Relaxed structures from a DFT study of the reaction Cl* + H* → HCl(g) (recombinative desorption) at the two atoms of one dimer (Si-Cl and Ge-H) on otherwise clean Si0.5Ge0.5(001)-2×1, strained to the lattice of Si (−2.0%)

They can include metastable forms and reference structures, such as a clean host or a free molecule. Learned potentials proposed many of the starting structures, and made any amorphous part.

A slab (ClGe56H33Si56), relaxed in r2SCAN+rVV10 with the first 64 atoms held:
146
Lattice="15.3748 0 0 0 15.3748 0 0 0 25" pbc="T T F"
H 1.922 0.803 6.033
H 5.766 0.766 6
H 9.609 0.803 6.033
H 13.453 0.766 6
H 1.922 3.04 6.033
H 9.609 3.04 6.033
H 5.766 3.078 6
H 13.453 3.078 6
H 1.922 4.647 6.033
H 5.766 4.647 6.033
H 9.609 4.61 6
H 13.453 4.61 6
H 1.922 6.884 6.033
H 5.766 6.884 6.033
H 9.609 6.921 6
H 13.453 6.921 6
H 1.922 8.453 6
H 5.766 8.453 6
H 9.609 8.453 6
H 13.453 8.491 6.033
H 13.453 10.728 6.033
H 1.922 10.765 6
H 5.766 10.765 6
H 9.609 10.765 6
H 1.922 12.335 6.033
H 5.766 12.335 6.033
H 9.609 12.297 6
H 13.453 12.335 6.033
H 1.922 14.571 6.033
H 5.766 14.571 6.033
H 9.609 14.609 6
H 13.453 14.571 6.033
Si 1.922 1.922 7.018
Ge 5.766 1.922 7.018
Si 9.609 1.922 7.018
Ge 13.453 1.922 7.018
Si 1.922 5.766 7.018
Si 5.766 5.766 7.018
Ge 9.609 5.766 7.018
Ge 13.453 5.766 7.018
Ge 1.922 9.609 7.018
Ge 5.766 9.609 7.018
Ge 9.609 9.609 7.018
Si 13.453 9.609 7.018
Si 1.922 13.453 7.018
Si 5.766 13.453 7.018
Ge 9.609 13.453 7.018
Si 13.453 13.453 7.018
Si 0 1.922 8.424
Ge 3.844 1.922 8.424
Si 7.687 1.922 8.424
Ge 11.531 1.922 8.424
Ge 0 5.766 8.424
Si 3.844 5.766 8.424
Ge 7.687 5.766 8.424
Ge 11.531 5.766 8.424
Ge 0 9.609 8.424
Si 3.844 9.609 8.424
Si 7.687 9.609 8.424
Si 11.531 9.609 8.424
Ge 0 13.453 8.424
Ge 3.844 13.453 8.424
Si 7.687 13.453 8.424
Si 11.531 13.453 8.424
Si 7.694 0.002 9.778
Si 15.346 0.028 9.807
Ge 7.628 3.818 9.842
Si 11.561 3.84 9.829
Ge 15.293 3.812 9.837
Si 3.851 3.869 9.786
Si 0.018 7.688 9.821
Ge 3.885 7.69 9.817
Ge 7.699 7.712 9.845
Ge 11.582 7.717 9.845
Ge 3.842 11.502 9.837
Si 7.67 11.53 9.789
Si 11.523 11.53 9.777
Si 15.338 11.534 9.82
Ge 3.874 0 9.868
Ge 11.582 15.344 9.863
Si 1.887 0.032 11.122
Ge 1.924 3.815 11.143
Si 1.931 7.721 11.13
Si 1.869 11.512 11.133
Si 9.597 11.524 11.107
Si 9.587 15.359 11.137
Ge 9.619 3.8 11.172
Si 9.646 7.715 11.174
Si 13.399 3.812 11.298
Ge 5.686 3.853 11.323
Ge 13.531 7.706 11.319
Ge 5.783 11.523 11.308
Ge 13.419 11.547 11.267
Ge 5.836 15.372 11.312
Si 13.512 15.373 11.306
Ge 5.79 7.702 11.353
Si 1.925 1.887 12.509
Si 9.589 1.857 12.526
Ge 1.927 5.797 12.518
Ge 9.606 5.782 12.539
Si 1.907 9.619 12.477
Si 9.574 9.628 12.477
Si 9.575 13.441 12.454
Ge 1.898 13.47 12.48
Si 13.434 1.911 12.69
Si 13.509 9.64 12.731
Si 13.481 13.47 12.718
Ge 5.71 1.919 12.805
Ge 13.524 5.724 12.765
Ge 5.786 5.768 12.833
Ge 5.773 9.627 12.848
Ge 5.773 13.449 12.814
Ge 11.457 1.82 14.049
Ge 0.046 2.042 14.026
Si 3.681 9.512 14.048
Ge 11.472 9.59 13.986
Si 0.107 9.71 14.015
Si 0.05 13.279 14.045
Ge 11.447 13.632 13.999
Si 3.676 1.782 14.072
Ge 7.767 2.004 14.137
Si 0.124 5.634 14.124
Ge 11.507 5.784 14.13
Si 7.848 9.714 14.07
Si 7.828 13.324 14.057
Si 3.721 13.617 14.081
Ge 7.818 5.699 14.181
Ge 3.76 5.943 14.18
Si 0.963 7.691 14.801
Si 8.699 15.332 14.835
Ge 2.819 3.843 14.915
Si 10.512 3.806 14.88
Ge 2.815 11.568 14.85
Ge 10.488 11.602 14.873
Ge 0.912 15.32 14.9
Si 8.343 7.756 15.273
Ge 10.775 7.73 15.374
Si 0.513 11.495 15.536
Si 0.518 3.832 15.61
Si 3.157 7.797 15.605
Si 8.207 11.532 15.575
Ge 3.288 0.006 15.719
Ge 10.979 0.006 15.714
Ge 8.268 3.824 15.801
H 11.369 7.803 16.785
Cl 7.571 7.822 17.201

A slab (ClGe56H33Si56), relaxed in r2SCAN+rVV10 with the first 64 atoms held:
146
Lattice="15.3748 0 0 0 15.3748 0 0 0 25" pbc="T T F"
H 1.922 0.803 6.033
H 5.766 0.766 6
H 9.609 0.803 6.033
H 13.453 0.766 6
H 1.922 3.04 6.033
H 9.609 3.04 6.033
H 5.766 3.078 6
H 13.453 3.078 6
H 1.922 4.647 6.033
H 5.766 4.647 6.033
H 9.609 4.61 6
H 13.453 4.61 6
H 1.922 6.884 6.033
H 5.766 6.884 6.033
H 9.609 6.921 6
H 13.453 6.921 6
H 1.922 8.453 6
H 5.766 8.453 6
H 9.609 8.453 6
H 13.453 8.491 6.033
H 13.453 10.728 6.033
H 1.922 10.765 6
H 5.766 10.765 6
H 9.609 10.765 6
H 1.922 12.335 6.033
H 5.766 12.335 6.033
H 9.609 12.297 6
H 13.453 12.335 6.033
H 1.922 14.571 6.033
H 5.766 14.571 6.033
H 9.609 14.609 6
H 13.453 14.571 6.033
Si 1.922 1.922 7.018
Ge 5.766 1.922 7.018
Si 9.609 1.922 7.018
Ge 13.453 1.922 7.018
Si 1.922 5.766 7.018
Si 5.766 5.766 7.018
Ge 9.609 5.766 7.018
Ge 13.453 5.766 7.018
Ge 1.922 9.609 7.018
Ge 5.766 9.609 7.018
Ge 9.609 9.609 7.018
Si 13.453 9.609 7.018
Si 1.922 13.453 7.018
Si 5.766 13.453 7.018
Ge 9.609 13.453 7.018
Si 13.453 13.453 7.018
Si 0 1.922 8.424
Ge 3.844 1.922 8.424
Si 7.687 1.922 8.424
Ge 11.531 1.922 8.424
Ge 0 5.766 8.424
Si 3.844 5.766 8.424
Ge 7.687 5.766 8.424
Ge 11.531 5.766 8.424
Ge 0 9.609 8.424
Si 3.844 9.609 8.424
Si 7.687 9.609 8.424
Si 11.531 9.609 8.424
Ge 0 13.453 8.424
Ge 3.844 13.453 8.424
Si 7.687 13.453 8.424
Si 11.531 13.453 8.424
Si 7.666 0 9.79
Si 15.319 0.029 9.813
Ge 7.676 3.816 9.834
Si 11.601 3.846 9.832
Ge 15.331 3.814 9.843
Si 3.892 3.867 9.786
Ge 3.826 7.688 9.818
Ge 7.661 7.715 9.844
Ge 11.546 7.718 9.841
Si 15.344 7.686 9.826
Ge 3.877 11.504 9.833
Si 7.701 11.527 9.771
Si 11.56 11.531 9.78
Si 15.367 11.533 9.814
Ge 3.833 -0.002 9.873
Ge 11.545 15.342 9.864
Si 1.849 0.029 11.147
Ge 1.978 3.814 11.143
Si 1.869 7.716 11.145
Si 1.907 11.512 11.118
Si 9.623 11.521 11.088
Ge 9.663 3.81 11.173
Si 9.601 7.724 11.166
Si 9.553 15.348 11.157
Si 13.467 0.007 11.3
Ge 5.747 3.837 11.31
Si 13.445 3.831 11.31
Ge 5.734 7.699 11.337
Ge 13.476 7.712 11.327
Ge 5.837 11.529 11.288
Ge 13.471 11.544 11.273
Ge 5.789 15.366 11.319
Si 1.923 1.896 12.524
Si 9.599 1.867 12.524
Ge 1.921 5.786 12.536
Ge 9.667 5.799 12.531
Si 1.908 9.63 12.47
Si 9.649 9.638 12.466
Ge 1.907 13.448 12.492
Si 9.592 13.41 12.462
Si 13.444 1.921 12.687
Si 13.486 9.643 12.747
Si 13.5 13.482 12.705
Ge 5.719 1.919 12.814
Ge 13.486 5.739 12.789
Ge 5.746 5.761 12.805
Ge 5.747 9.629 12.81
Ge 5.793 13.434 12.814
Ge 0.042 1.866 14.043
Si 0.102 9.545 14.002
Si 7.837 9.633 13.998
Si 3.675 9.709 14.04
Ge 11.462 9.71 14.028
Ge 11.473 13.328 13.983
Ge 7.788 1.773 14.12
Si 3.687 1.999 14.084
Ge 11.476 2.054 14.061
Ge 7.789 5.839 14.128
Si 0.098 5.909 14.119
Si 3.743 13.277 14.079
Si 7.841 13.543 14.077
Si 0.05 13.568 14.07
Ge 3.76 5.636 14.221
Ge 11.465 5.69 14.158
Si 2.803 7.7 14.818
Si 0.95 11.562 14.78
Si 8.791 11.579 14.833
Si 0.955 3.89 14.852
Ge 2.854 15.312 14.882
Ge 10.55 15.362 14.869
Ge 8.787 3.808 14.988
Ge 10.916 7.738 15.333
Si 8.489 7.794 15.299
Si 0.576 7.764 15.518
Si 8.267 15.3 15.617
Si 11.082 3.832 15.658
Ge 3.222 11.491 15.668
Ge 11.063 11.542 15.69
Ge 0.474 15.369 15.691
Ge 3.214 3.743 15.757
H 11.407 7.821 16.785
Cl 7.644 7.885 17.196

A slab (Ge56H32Si56), relaxed in r2SCAN+rVV10 with the first 64 atoms held:
144
Lattice="15.3748 0 0 0 15.3748 0 0 0 25" pbc="T T F"
H 1.922 0.803 6.033
H 5.766 0.766 6
H 9.609 0.803 6.033
H 13.453 0.766 6
H 1.922 3.04 6.033
H 9.609 3.04 6.033
H 5.766 3.078 6
H 13.453 3.078 6
H 1.922 4.647 6.033
H 5.766 4.647 6.033
H 9.609 4.61 6
H 13.453 4.61 6
H 1.922 6.884 6.033
H 5.766 6.884 6.033
H 9.609 6.921 6
H 13.453 6.921 6
H 1.922 8.453 6
H 5.766 8.453 6
H 9.609 8.453 6
H 13.453 8.491 6.033
H 13.453 10.728 6.033
H 1.922 10.765 6
H 5.766 10.765 6
H 9.609 10.765 6
H 1.922 12.335 6.033
H 5.766 12.335 6.033
H 9.609 12.297 6
H 13.453 12.335 6.033
H 1.922 14.571 6.033
H 5.766 14.571 6.033
H 9.609 14.609 6
H 13.453 14.571 6.033
Si 1.922 1.922 7.018
Ge 5.766 1.922 7.018
Si 9.609 1.922 7.018
Ge 13.453 1.922 7.018
Si 1.922 5.766 7.018
Si 5.766 5.766 7.018
Ge 9.609 5.766 7.018
Ge 13.453 5.766 7.018
Ge 1.922 9.609 7.018
Ge 5.766 9.609 7.018
Ge 9.609 9.609 7.018
Si 13.453 9.609 7.018
Si 1.922 13.453 7.018
Si 5.766 13.453 7.018
Ge 9.609 13.453 7.018
Si 13.453 13.453 7.018
Si 0 1.922 8.424
Ge 3.844 1.922 8.424
Si 7.687 1.922 8.424
Ge 11.531 1.922 8.424
Ge 0 5.766 8.424
Si 3.844 5.766 8.424
Ge 7.687 5.766 8.424
Ge 11.531 5.766 8.424
Ge 0 9.609 8.424
Si 3.844 9.609 8.424
Si 7.687 9.609 8.424
Si 11.531 9.609 8.424
Ge 0 13.453 8.424
Ge 3.844 13.453 8.424
Si 7.687 13.453 8.424
Si 11.531 13.453 8.424
Si 7.669 0 9.79
Si 15.321 0.029 9.812
Ge 7.673 3.815 9.831
Si 11.597 3.848 9.835
Ge 15.323 3.816 9.845
Si 3.89 3.867 9.787
Ge 3.823 7.687 9.819
Ge 7.666 7.714 9.843
Ge 11.545 7.719 9.846
Si 15.341 7.686 9.825
Ge 3.877 11.503 9.834
Si 7.701 11.528 9.769
Si 11.562 11.531 9.777
Si 15.363 11.532 9.816
Ge 11.549 15.343 9.863
Ge 3.836 15.373 9.874
Si 1.851 0.026 11.147
Ge 1.974 3.81 11.14
Si 1.866 7.713 11.146
Si 1.905 11.509 11.117
Si 9.624 11.528 11.08
Ge 9.654 3.815 11.174
Si 9.599 7.732 11.178
Si 9.558 15.351 11.155
Si 13.471 0.006 11.299
Ge 5.748 3.833 11.31
Si 13.438 3.838 11.317
Ge 5.739 7.698 11.329
Ge 13.477 7.709 11.331
Ge 5.839 11.529 11.288
Ge 13.467 11.536 11.281
Ge 5.793 15.364 11.32
Si 1.925 1.894 12.521
Si 9.602 1.868 12.522
Ge 1.92 5.78 12.536
Si 1.906 9.628 12.468
Si 9.67 9.654 12.472
Ge 1.909 13.444 12.493
Si 9.597 13.414 12.456
Ge 9.692 5.804 12.552
Si 13.447 1.922 12.683
Si 13.502 13.481 12.702
Ge 5.722 1.917 12.817
Ge 13.467 5.745 12.807
Ge 5.75 5.764 12.798
Ge 5.746 9.622 12.805
Si 13.469 9.634 12.76
Ge 5.797 13.43 12.817
Ge 0.045 1.872 14.039
Si 0.097 9.548 13.998
Si 7.827 9.643 14.022
Si 3.675 9.706 14.037
Ge 11.478 13.319 13.979
Ge 7.793 1.77 14.12
Si 3.688 1.996 14.081
Ge 11.481 2.06 14.059
Si 0.092 5.914 14.119
Ge 11.452 9.63 14.071
Si 3.746 13.273 14.08
Si 7.85 13.529 14.072
Si 0.049 13.572 14.071
Ge 3.764 5.63 14.217
Ge 7.759 5.819 14.195
Ge 11.462 5.784 14.216
Si 0.956 3.898 14.849
Si 2.807 7.695 14.814
Si 0.948 11.564 14.779
Si 8.829 11.571 14.824
Si 8.9 7.765 14.888
Ge 2.855 15.308 14.881
Ge 10.562 15.36 14.86
Ge 8.827 3.795 14.981
Si 0.582 7.768 15.513
Si 11.111 3.853 15.645
Si 8.279 15.29 15.608
Ge 0.476 0.001 15.689
Ge 11.132 7.761 15.723
Ge 3.221 11.488 15.667
Ge 11.089 11.521 15.681
Ge 3.216 3.74 15.755
